Relaxed structures: Im-3m Li(100) on Pm-3n Mo3Si(100)

10 cells of Li(100) on 5 of Mo3Si(100), with [013] along [012]; the film is strained by −0.6% and −0.6% in the plane and +1.2% along its normal. The learned potential PET-MAD placed the film on the substrate, for up to three pairs of terminations. DFT then relaxed up to 6 Å on each side of the interface, with the rest of the substrate held and the rest of the film rigid, and the same atoms of each slab alone.

The interface (Li70Mo75Si25), relaxed in r2SCAN+rVV10:
170
Lattice="4.8845 9.7689 0 -9.7689 4.8845 0 0 0 35.84" pbc="T T F"
Si -2.443 2.441 6.993
Si -7.328 7.326 6.993
Si -2.443 7.326 6.993
Si 2.441 7.326 6.993
Si -2.443 12.21 6.993
Mo -8.501 4.878 7.109
Mo -6.15 4.885 7.112
Mo -3.616 4.878 7.109
Mo -1.266 4.885 7.112
Mo 1.268 4.878 7.109
Mo -6.15 9.769 7.112
Mo -3.616 9.763 7.109
Mo -1.266 9.769 7.112
Mo 1.268 9.763 7.109
Mo 3.619 9.769 7.112
Mo -4.884 2.441 7.929
Mo 0 2.441 7.929
Mo -4.884 7.326 7.929
Mo 0 7.326 7.929
Mo -4.884 12.21 7.929
Si 0.002 0.002 9.357
Mo -2.441 1.226 9.368
Mo -2.441 3.661 9.367
Si -4.883 4.886 9.357
Si 0.002 4.886 9.357
Mo -7.326 6.11 9.368
Mo -2.441 6.11 9.368
Mo 2.443 6.11 9.368
Mo -7.325 8.545 9.367
Mo -2.441 8.545 9.367
Mo 2.443 8.545 9.367
Si -4.883 9.771 9.357
Si 0.002 9.771 9.357
Mo -2.441 10.995 9.368
Mo -2.441 13.43 9.367
Mo -4.884 2.442 10.497
Mo 0 2.442 10.497
Mo -4.884 7.326 10.497
Mo 0 7.326 10.497
Mo -4.884 12.211 10.497
Si -2.442 2.442 11.747
Mo -8.548 4.884 11.747
Mo -6.106 4.884 11.747
Mo -3.663 4.884 11.747
Mo -1.221 4.884 11.747
Mo 1.221 4.884 11.747
Si -7.327 7.327 11.747
Si -2.442 7.327 11.747
Si 2.442 7.327 11.747
Mo -6.106 9.769 11.747
Mo -3.663 9.769 11.747
Mo -1.221 9.769 11.747
Mo 1.221 9.769 11.747
Mo 3.663 9.769 11.747
Si -2.442 12.211 11.747
Mo -4.885 2.442 12.948
Mo 0 2.442 12.946
Mo 0.001 7.328 12.946
Mo -4.883 12.212 12.947
Mo -4.884 7.327 12.952
Mo -2.445 1.229 14.179
Mo -2.441 3.655 14.175
Si -9.767 4.884 14.178
Si -4.883 4.885 14.18
Si 0.001 4.885 14.17
Mo -7.327 6.111 14.176
Mo -2.446 6.112 14.179
Mo 2.442 6.116 14.176
Mo -7.322 8.543 14.179
Mo -2.44 8.544 14.176
Mo 2.446 8.542 14.179
Si -4.885 9.77 14.18
Si 0 9.771 14.179
Mo -2.444 10.999 14.18
Mo -2.439 13.425 14.18
Mo -4.885 2.444 15.397
Mo 0.001 2.442 15.393
Mo -4.884 7.328 15.406
Mo 0.002 7.329 15.394
Mo -4.882 12.211 15.396
Mo -8.541 4.876 16.574
Mo -6.116 4.889 16.57
Mo -3.657 4.876 16.578
Mo -1.231 4.885 16.555
Mo 1.234 4.888 16.555
Mo -6.109 9.782 16.578
Mo -3.65 9.768 16.572
Mo -1.225 9.781 16.574
Mo 1.234 9.768 16.575
Mo 3.653 9.774 16.572
Si -2.441 2.45 16.697
Si -7.322 7.324 16.672
Si -2.443 7.333 16.672
Si 2.445 7.322 16.703
Si -2.44 12.213 16.72
Mo 0.002 2.422 17.722
Mo -4.882 7.33 17.748
Mo 0.004 7.357 17.724
Mo -4.88 12.224 17.73
Mo 0.002 12.206 17.732
Li -2.402 6.077 18.815
Li -7.364 8.582 18.812
Li -2.42 1.235 18.905
Li -7.372 6.099 18.875
Li 2.429 8.544 18.91
Li -2.391 8.56 18.872
Li -2.447 3.634 19.004
Li -7.313 3.68 18.964
Li 2.463 6.145 19.02
Li -2.453 10.981 18.965
Li 0.005 4.893 19.145
Li -4.895 4.916 19.292
Li -4.87 9.747 19.295
Li 4.823 9.774 19.341
Li 0.064 9.779 19.354
Li 0.171 2.738 20.622
Li -0.186 7.048 20.627
Li -4.603 2.423 20.826
Li -3.523 7.188 20.861
Li -6.28 7.487 20.874
Li -5.07 12.27 20.858
Li -2.365 12.22 21.481
Li -1.885 4.834 21.739
Li 1.849 4.949 21.749
Li -8.39 5.465 21.74
Li 2.1 8.265 21.748
Li -1.408 9.2 21.743
Li -2.083 1.494 21.752
Li -5.233 5.174 21.991
Li -4.571 9.497 22.001
Li -0.265 3.188 23.738
Li -3.684 3.676 23.738
Li -7.103 4.165 23.738
Li 0.224 6.607 23.738
Li -3.196 7.095 23.738
Li -6.615 7.584 23.738
Li 4.131 9.537 23.738
Li 0.712 10.026 23.738
Li -2.707 10.514 23.738
Li -6.126 11.003 23.738
Li -2.218 1.726 25.441
Li 1.689 4.656 25.441
Li -1.73 5.145 25.441
Li -5.149 5.633 25.441
Li -8.568 6.122 25.441
Li 2.178 8.075 25.441
Li -1.241 8.564 25.441
Li -4.661 9.052 25.441
Li -0.753 11.983 25.441
Li -4.172 12.472 25.441
Li -0.262 3.197 27.142
Li -3.682 3.686 27.142
Li -7.101 4.174 27.142
Li 0.226 6.616 27.142
Li -3.193 7.105 27.142
Li -6.612 7.593 27.142
Li 4.134 9.547 27.142
Li 0.714 10.035 27.142
Li -2.705 10.524 27.142
Li -6.124 11.012 27.142
Li -2.216 1.733 29.011
Li 1.692 4.663 29.011
Li -1.727 5.152 29.011
Li -5.146 5.64 29.011
Li -8.565 6.129 29.011
Li 2.181 8.083 29.011
Li -1.239 8.571 29.011
Li -4.658 9.059 29.011
Li -0.75 11.99 29.011
Li -4.169 12.479 29.011

The strained slab of Im-3m Li(100) alone (Li70), relaxed in r2SCAN+rVV10:
70
Lattice="4.8845 9.7689 0 -9.7689 4.8845 0 0 0 24" pbc="T T F"
Li -2.229 1.751 6.726
Li 1.679 4.681 6.726
Li -1.74 5.17 6.726
Li -5.159 5.658 6.726
Li -8.579 6.147 6.726
Li 2.167 8.101 6.726
Li -1.252 8.589 6.726
Li -4.671 9.077 6.726
Li -0.763 12.008 6.726
Li -4.183 12.497 6.726
Li -0.276 3.215 8.595
Li -3.695 3.704 8.595
Li -7.114 4.192 8.595
Li 0.213 6.634 8.595
Li -3.206 7.123 8.595
Li -6.626 7.611 8.595
Li 4.12 9.565 8.595
Li 0.701 10.053 8.595
Li -2.718 10.542 8.595
Li -6.137 11.03 8.595
Li -2.231 1.744 10.297
Li 1.677 4.675 10.297
Li -1.742 5.163 10.297
Li -5.162 5.652 10.297
Li -8.581 6.14 10.297
Li 2.165 8.094 10.297
Li -1.254 8.583 10.297
Li -4.673 9.071 10.297
Li -0.765 12.002 10.297
Li -4.185 12.49 10.297
Li -0.278 3.206 12.001
Li -3.697 3.695 12.001
Li -7.116 4.183 12.001
Li 0.211 6.625 12.001
Li -3.208 7.114 12.001
Li -6.627 7.602 12.001
Li 4.118 9.556 12.001
Li 0.699 10.044 12.001
Li -2.72 10.533 12.001
Li -6.139 11.021 12.001
Li -2.231 1.744 13.704
Li 1.676 4.675 13.704
Li -1.743 5.163 13.704
Li -5.162 5.652 13.704
Li -8.581 6.14 13.704
Li 2.165 8.094 13.704
Li -1.254 8.582 13.704
Li -4.673 9.071 13.704
Li -0.766 12.002 13.704
Li -4.185 12.49 13.704
Li -0.275 3.216 15.405
Li -3.694 3.704 15.405
Li -7.113 4.192 15.405
Li 0.213 6.635 15.405
Li -3.206 7.123 15.405
Li -6.625 7.612 15.405
Li 4.121 9.565 15.405
Li 0.702 10.054 15.405
Li -2.717 10.542 15.405
Li -6.136 11.031 15.405
Li -2.228 1.751 17.274
Li 1.679 4.682 17.274
Li -1.74 5.17 17.274
Li -5.159 5.659 17.274
Li -8.578 6.147 17.274
Li 2.168 8.101 17.274
Li -1.251 8.589 17.274
Li -4.67 9.078 17.274
Li -0.763 12.009 17.274
Li -4.182 12.497 17.274

The interface (Li70Mo75Si25), relaxed in r2SCAN+rVV10:
170
Lattice="4.8845 9.7689 0 -9.7689 4.8845 0 0 0 36" pbc="T T F"
Mo -0.001 2.435 6.519
Mo -4.885 7.32 6.519
Mo -0.001 7.32 6.519
Mo -4.885 12.204 6.519
Mo -0.001 12.204 6.519
Si 0.001 0 7.531
Si -4.884 4.885 7.531
Si 0.001 4.885 7.531
Si -4.884 9.769 7.531
Si 0.001 9.769 7.531
Mo -2.439 1.223 7.698
Mo -2.44 3.66 7.695
Mo -7.324 6.107 7.698
Mo -2.439 6.107 7.698
Mo 2.445 6.107 7.698
Mo -7.325 8.544 7.695
Mo -2.44 8.544 7.695
Mo 2.444 8.544 7.695
Mo -2.439 10.991 7.698
Mo -2.44 13.429 7.695
Mo -4.882 2.442 8.836
Mo 0.002 2.442 8.836
Mo -4.882 7.326 8.836
Mo 0.002 7.326 8.836
Mo -4.882 12.211 8.836
Si -2.441 2.445 10.072
Mo -8.553 4.885 10.069
Mo -6.101 4.884 10.068
Mo -3.669 4.885 10.069
Mo -1.217 4.884 10.068
Mo 1.216 4.885 10.069
Si -7.325 7.33 10.072
Si -2.441 7.33 10.072
Si 2.444 7.33 10.072
Mo -6.101 9.768 10.068
Mo -3.669 9.769 10.069
Mo -1.217 9.768 10.068
Mo 1.216 9.769 10.069
Mo 3.668 9.768 10.068
Si -2.441 12.214 10.072
Mo -4.883 2.44 11.305
Mo 0.001 2.44 11.305
Mo -4.883 7.325 11.305
Mo 0.002 7.325 11.305
Mo -4.883 12.209 11.305
Si 0 0 12.502
Mo -2.442 1.221 12.502
Mo -7.327 3.663 12.502
Mo -2.442 3.663 12.502
Si -4.884 4.884 12.502
Si 0 4.884 12.502
Mo -7.327 6.106 12.502
Mo -2.442 6.106 12.502
Mo 2.442 6.106 12.502
Mo -7.327 8.548 12.502
Mo -2.442 8.548 12.502
Mo 2.442 8.548 12.502
Si -4.884 9.769 12.502
Si 0 9.769 12.502
Mo -2.442 10.99 12.502
Mo -4.884 2.442 13.785
Mo 0 2.442 13.781
Mo -4.882 7.327 13.785
Mo -0.004 7.328 13.785
Mo -4.882 12.21 13.78
Si -2.44 2.443 14.921
Mo -8.547 4.884 14.885
Mo -6.104 4.882 14.908
Mo -3.662 4.886 14.909
Mo -1.22 4.883 14.896
Mo 1.225 4.885 14.897
Si -7.326 7.328 14.922
Si -2.442 7.33 14.925
Si 2.439 7.331 14.916
Mo -6.106 9.767 14.902
Mo -3.663 9.771 14.91
Mo -1.225 9.768 14.918
Mo 1.218 9.772 14.914
Mo 3.659 9.769 14.89
Si -2.442 12.206 14.924
Mo -4.883 2.44 16.259
Mo 0.009 2.449 16.262
Mo -4.89 7.324 16.267
Mo 0.003 7.333 16.272
Mo -4.891 12.204 16.258
Si 0.018 4.892 17.244
Mo 2.444 6.09 17.245
Si 4.876 9.767 17.21
Mo -7.351 3.683 17.26
Mo -2.412 3.685 17.267
Si -4.887 4.884 17.275
Mo -7.351 6.079 17.263
Mo -2.427 6.077 17.271
Mo -7.322 8.576 17.286
Mo -2.45 8.561 17.299
Mo 2.446 8.582 17.27
Si -4.891 9.759 17.269
Si -0.014 9.77 17.287
Mo -2.461 10.962 17.301
Mo 2.457 10.972 17.278
Li 0.069 2.53 18.805
Li -4.962 7.258 18.849
Li -4.986 12.036 18.801
Li -0.074 12.235 18.825
Li 0.199 7.414 18.882
Li -3.505 4.672 19.637
Li -6.284 4.888 19.621
Li 1.182 10.034 19.647
Li -9.149 4.882 19.7
Li -0.734 4.926 19.769
Li -1.424 9.764 19.924
Li 2.399 5.319 19.99
Li -2.41 7.166 20.028
Li -4.235 9.622 19.962
Li -2.674 12.302 20.139
Li -7.442 7.322 20.278
Li 2.876 8.271 20.299
Li -2.089 2.261 20.364
Li -4.922 3.014 21.607
Li -4.781 6.248 21.668
Li 0.509 7.213 22.131
Li 0.41 3.737 22.335
Li -5.238 11.816 22.286
Li -0.368 0.575 22.41
Li -7.11 4.824 22.427
Li -2.609 4.522 22.465
Li -5.935 8.678 22.487
Li 1.17 10.392 22.52
Li -2.609 7.988 22.649
Li -2.179 11.048 22.646
Li -1.654 2.445 24.396
Li -5.073 2.934 24.396
Li 2.254 5.376 24.396
Li -1.165 5.864 24.396
Li -4.584 6.353 24.396
Li -8.004 6.841 24.396
Li 2.742 8.795 24.396
Li -0.677 9.284 24.396
Li -4.096 9.772 24.396
Li -3.608 13.191 24.396
Li -0.188 0.495 26.1
Li 0.3 3.914 26.1
Li -3.119 4.402 26.1
Li -6.538 4.891 26.1
Li 0.789 7.333 26.1
Li -2.63 7.822 26.1
Li -6.05 8.31 26.1
Li 1.277 10.752 26.1
Li -2.142 11.241 26.1
Li -5.561 11.729 26.1
Li -1.651 2.455 27.801
Li -5.07 2.943 27.801
Li 2.256 5.385 27.801
Li -1.163 5.874 27.801
Li -4.582 6.362 27.801
Li -8.001 6.851 27.801
Li 2.745 8.805 27.801
Li -0.674 9.293 27.801
Li -4.093 9.781 27.801
Li -3.605 13.201 27.801
Li -0.185 0.502 29.67
Li 0.303 3.921 29.67
Li -3.116 4.41 29.67
Li -6.535 4.898 29.67
Li 0.792 7.34 29.67
Li -2.627 7.829 29.67
Li -6.047 8.317 29.67
Li 1.28 10.759 29.67
Li -2.139 11.248 29.67
Li -5.558 11.736 29.67
